Relaxed surfaces of LaNiAsO (P4/nmm)

Miller indices refer to the conventional cell with roughly a = 4.1 Å, c = 8.2 Å. A slab's termination, or an adsorbate's site, needn't be the most stable one. Unless it was free, the lattice is the bulk crystal's, which may come from another functional.

A (110) slab (6 As, 6 La, 6 Ni and 6 O atoms), relaxed in RPBE:
24
Lattice="5.8965 0 0 0 8.3726 0 0 0 24.4848" pbc="T T F"
As 2.948 1.042 7.823
La 0 2.891 8.099
O 1.359 4.112 9.279
O 4.538 4.112 9.279
Ni 1.703 0.21 9.558
Ni 4.193 0.21 9.558
As 0 1.194 10.718
La 2.948 3.08 10.66
La 0 5.36 10.749
As 2.948 7.251 10.966
Ni 1.336 0 12.242
Ni 4.561 0 12.242
O 1.451 4.186 12.242
O 4.446 4.186 12.242
As 2.948 1.122 13.519
La 0 3.013 13.736
La 2.948 5.293 13.824
As 0 7.179 13.767
Ni 1.703 8.163 14.926
Ni 4.193 8.163 14.926
O 1.359 4.261 15.206
O 4.538 4.261 15.206
La 0 5.482 16.386
As 2.948 7.331 16.662

A (110) slab with H added as an adsorbate (6 As, 1 H, 6 La, 6 Ni and 6 O atoms), relaxed in RPBE with the first 14 atoms held:
25
Lattice="5.8965 0 0 0 8.3726 0 0 0 24.4848" pbc="T T F"
As 2.948 1.042 6.573
La 0 2.891 6.849
O 1.359 4.112 8.029
O 4.538 4.112 8.029
Ni 1.703 0.21 8.308
Ni 4.193 0.21 8.308
La 2.948 3.08 9.41
As 0 1.194 9.468
La 0 5.36 9.499
As 2.948 7.251 9.716
Ni 1.336 0 10.992
Ni 4.561 0 10.992
O 1.451 4.186 10.992
O 4.446 4.186 10.992
As 2.948 1.123 12.268
La 0 3.022 12.48
La 2.948 5.306 12.529
As 0 7.139 12.49
Ni 1.713 8.115 13.632
Ni 4.183 8.115 13.632
O 1.368 4.292 13.955
O 4.528 4.292 13.955
La 0 5.491 15.13
As 2.948 7.349 15.492
H 2.948 0.167 16.48

A (110) slab with H added as an adsorbate (6 As, 1 H, 6 La, 6 Ni and 6 O atoms), relaxed in RPBE with the first 14 atoms held:
25
Lattice="5.8965 0 0 0 8.3726 0 0 0 24.4848" pbc="T T F"
As 2.948 1.042 6.573
La 0 2.891 6.849
O 1.359 4.112 8.029
O 4.538 4.112 8.029
Ni 1.703 0.21 8.308
Ni 4.193 0.21 8.308
La 2.948 3.08 9.41
As 0 1.194 9.468
La 0 5.36 9.499
As 2.948 7.251 9.716
Ni 1.336 0 10.992
Ni 4.561 0 10.992
O 1.451 4.186 10.992
O 4.446 4.186 10.992
As 2.94 1.148 12.26
La 5.864 2.938 12.402
La 2.994 5.372 12.47
As 0.011 7.131 12.485
Ni 1.715 8.117 13.649
Ni 4.189 8.129 13.63
O 4.593 4.289 13.92
O 1.486 4.049 14.113
H 2.22 3.611 14.577
La 5.764 5.663 15.127
As 2.958 7.242 15.379

A (110) slab with H added as an adsorbate (6 As, 1 H, 6 La, 6 Ni and 6 O atoms), relaxed in RPBE with the first 14 atoms held:
25
Lattice="5.8965 0 0 0 8.3726 0 0 0 24.4848" pbc="T T F"
As 2.948 1.042 6.573
La 0 2.891 6.849
O 1.359 4.112 8.029
O 4.538 4.112 8.029
Ni 1.703 0.21 8.308
Ni 4.193 0.21 8.308
La 2.948 3.08 9.41
As 0 1.194 9.468
La 0 5.36 9.499
As 2.948 7.251 9.716
Ni 1.336 0 10.992
Ni 4.561 0 10.992
O 1.451 4.186 10.992
O 4.446 4.186 10.992
As 2.948 1.079 12.313
As 0 7.107 12.417
La 0 3.035 12.504
La 2.948 5.339 12.552
Ni 1.513 8.309 13.777
Ni 4.384 8.309 13.777
O 1.366 4.318 13.958
O 4.531 4.318 13.958
H 0 0.522 14.278
La 0 5.526 15.132
As 2.948 7.423 15.356
